Relaxed structures: Pm-3m CsAu(110) on P63/m Si3N4(11-20)

3 cells of CsAu(110) on 2 of Si3N4(11-20), with [1-10] along [0001]; the film is strained by +4.2% and −2.5% in the plane and −1.0% along its normal. The learned potential PET-MAD placed the film on the substrate, for up to three pairs of terminations. DFT then relaxed up to 6 Å on each side of the interface, with the rest of the substrate held and the rest of the film rigid, and the same atoms of each slab alone.

The interface (24 Au, 24 Cs, 80 N and 60 Si atoms), relaxed in r2SCAN+rVV10:
188
Lattice="5.8054 0 0 0 13.1585 0 0 0 56" pbc="T T F"
N 2.175 8.691 6.883
N 5.078 8.691 6.883
Si 0.724 8.297 7.462
Si 3.627 8.297 7.462
N 0.724 6.361 7.747
N 3.627 6.361 7.747
N 0.724 2.195 8.186
N 3.627 2.195 8.186
Si 2.176 5.62 8.163
Si 5.078 5.62 8.163
Si 2.176 2.518 8.859
Si 5.078 2.518 8.859
N 2.175 4.357 9.222
N 5.078 4.357 9.222
N 0.725 8.643 9.306
N 3.627 8.643 9.306
Si 0.727 10.052 10.158
Si 3.63 10.052 10.158
N 2.178 10.934 10.358
N 5.081 10.934 10.358
N 2.176 2.006 10.616
N 5.079 2.006 10.616
Si 0.727 7.56 10.6
Si 3.63 7.56 10.6
N 2.179 6.654 10.726
N 5.081 6.654 10.726
Si 2.177 4.881 10.827
Si 5.079 4.881 10.827
Si 0.725 1.583 11.411
Si 3.627 1.583 11.411
N 0.724 12.981 11.637
N 3.627 12.981 11.637
N 0.725 4.542 11.672
N 3.628 4.542 11.672
Si 2.176 12.086 11.705
Si 5.079 12.086 11.705
N 0.727 8.869 11.89
N 3.63 8.869 11.89
Si 2.178 9.284 12.85
Si 5.081 9.284 12.85
N 0.726 2.193 13.044
N 3.628 2.193 13.044
N 2.177 10.965 13.044
N 5.08 10.965 13.044
Si 0.726 3.907 13.259
Si 3.628 3.907 13.259
N 2.177 4.407 14.066
N 5.08 4.407 14.066
Si 0.726 1.149 14.421
Si 3.628 1.149 14.421
N 2.177 8.551 14.415
N 5.08 8.551 14.415
N 2.177 0.201 14.45
N 5.08 0.201 14.45
Si 2.177 11.636 14.637
Si 5.08 11.636 14.637
Si 0.726 8.101 15.25
Si 3.628 8.101 15.25
N 0.726 6.378 15.437
N 3.628 6.378 15.437
Si 2.177 5.43 15.466
Si 5.08 5.43 15.466
N 0.726 11.187 15.472
N 3.628 11.187 15.472
N 0.726 2.172 15.821
N 3.628 2.172 15.821
Si 2.177 2.672 16.628
Si 5.08 2.672 16.628
N 2.177 4.386 16.843
N 5.08 4.386 16.843
N 0.726 8.772 16.843
N 3.628 8.772 16.843
Si 0.726 10.487 17.058
Si 3.628 10.487 17.058
N 2.177 10.986 17.865
N 5.08 10.986 17.865
N 2.177 1.972 18.213
N 5.08 1.972 18.213
N 2.177 6.78 18.249
N 5.08 6.78 18.249
Si 0.726 7.729 18.22
Si 3.628 7.729 18.22
Si 2.177 5.057 18.435
Si 5.08 5.057 18.435
Si 0.726 1.522 19.049
Si 3.628 1.522 19.049
N 0.726 12.958 19.235
N 3.628 12.958 19.235
N 0.726 4.608 19.271
N 3.628 4.608 19.271
Si 2.177 12.009 19.264
Si 5.08 12.009 19.264
N 0.726 8.752 19.619
N 3.628 8.752 19.619
Si 2.177 9.251 20.426
Si 5.08 9.251 20.426
N 0.717 2.201 20.643
N 3.63 2.189 20.637
N 2.18 10.955 20.624
N 5.085 10.959 20.628
Si 0.69 3.904 20.871
Si 3.648 3.885 20.867
N 5.058 4.478 21.665
N 2.181 4.298 21.842
N 2.172 0.173 22.009
N 5.076 0.173 22.041
Si 0.713 1.11 22.018
Si 3.63 1.106 22.013
N 2.168 8.521 21.983
N 5.094 8.536 21.982
Si 2.18 11.597 22.248
Si 5.092 11.594 22.258
Si 3.636 8.268 22.816
Si 0.721 8.154 22.895
N 0.708 6.408 23.021
N 3.634 11.128 23.039
N 0.738 11.144 23.061
Si 5.11 5.389 23.158
Si 2.149 5.539 23.199
N 3.646 6.476 23.292
N 0.715 2.176 23.378
N 3.604 2.19 23.352
Si 2.159 3.035 23.503
N 3.651 8.792 24.419
Si 5.028 2.552 24.473
N 5.092 4.335 24.472
N 2.163 4.402 24.46
N 0.742 8.768 24.47
Si 0.748 10.535 24.774
Si 3.654 10.57 24.75
Si 3.656 7.27 25.114
N 2.208 10.992 25.49
N 5.102 11.021 25.476
N 2.197 6.712 25.799
N 5.106 6.723 25.814
Si 0.751 7.738 25.854
Si 5.098 4.939 26.14
Cs 1.414 0.525 26.222
Si 2.188 4.94 26.18
N 3.645 4.572 26.913
N 0.736 4.533 26.952
Au 0.83 8.858 27.907
Cs 3.903 11.34 28.072
Cs 4.262 2.185 28.382
Cs 3.748 7.151 28.557
Au 0.902 5.101 29.204
Au 0.99 10.417 30.135
Au 1.143 13.085 30.257
Au 1.175 2.619 30.393
Au 0.911 7.561 30.398
Cs 3.901 4.736 31.28
Cs 3.877 9.542 31.451
Cs 0.99 0.623 33.995
Au 3.893 2.816 33.995
Cs 0.99 5.009 33.995
Au 3.893 7.202 33.995
Cs 0.99 9.395 33.995
Au 3.893 11.588 33.995
Cs 3.893 0.623 36.941
Au 0.99 2.816 36.941
Cs 3.893 5.009 36.941
Au 0.99 7.202 36.941
Cs 3.893 9.395 36.941
Au 0.99 11.588 36.941
Cs 0.99 0.623 39.888
Au 3.893 2.816 39.888
Cs 0.99 5.009 39.888
Au 3.893 7.202 39.888
Cs 0.99 9.395 39.888
Au 3.893 11.588 39.888
Cs 3.893 0.623 42.834
Au 0.99 2.816 42.834
Cs 3.893 5.009 42.834
Au 0.99 7.202 42.834
Cs 3.893 9.395 42.834
Au 0.99 11.588 42.834
Cs 0.988 0.62 45.717
Cs 0.988 5.006 45.717
Cs 0.988 9.392 45.717
Au 3.892 2.816 45.84
Au 3.892 7.202 45.84
Au 3.892 11.589 45.84
Au 0.983 2.814 48.533
Au 0.983 7.2 48.533
Au 0.983 11.586 48.533
Cs 3.89 0.622 48.782
Cs 3.89 5.008 48.782
Cs 3.89 9.394 48.782

The strained slab of Pm-3m CsAu(110) alone (24 Au and 24 Cs atoms), relaxed in r2SCAN+rVV10:
48
Lattice="5.8054 0 0 0 13.1585 0 0 0 34.56" pbc="T T F"
Cs 4.629 2.26 6.92
Cs 4.63 6.642 6.909
Cs 4.639 11.028 6.917
Au 1.726 0.061 7.167
Au 1.729 4.446 7.166
Au 1.727 8.836 7.165
Au 4.604 0.063 9.859
Au 4.611 4.451 9.858
Au 4.603 8.836 9.855
Cs 1.709 2.256 9.982
Cs 1.711 6.643 9.979
Cs 1.712 11.028 9.983
Au 1.722 0.065 12.863
Cs 4.625 2.258 12.863
Au 1.722 4.451 12.863
Cs 4.625 6.644 12.863
Au 1.722 8.837 12.863
Cs 4.625 11.03 12.863
Au 4.625 0.065 15.809
Cs 1.722 2.258 15.809
Au 4.625 4.451 15.809
Cs 1.722 6.644 15.809
Au 4.625 8.837 15.809
Cs 1.722 11.03 15.809
Au 1.722 0.065 18.756
Cs 4.625 2.258 18.756
Au 1.722 4.451 18.756
Cs 4.625 6.644 18.756
Au 1.722 8.837 18.756
Cs 4.625 11.03 18.756
Au 4.625 0.065 21.702
Cs 1.722 2.258 21.702
Au 4.625 4.451 21.702
Cs 1.722 6.644 21.702
Au 4.625 8.837 21.702
Cs 1.722 11.03 21.702
Cs 4.622 2.254 24.585
Cs 4.622 6.64 24.585
Cs 4.622 11.027 24.585
Au 1.721 0.065 24.708
Au 1.721 4.451 24.708
Au 1.721 8.837 24.708
Au 4.617 0.062 27.402
Au 4.617 4.448 27.402
Au 4.617 8.835 27.402
Cs 1.718 2.256 27.651
Cs 1.718 6.643 27.651
Cs 1.718 11.029 27.651
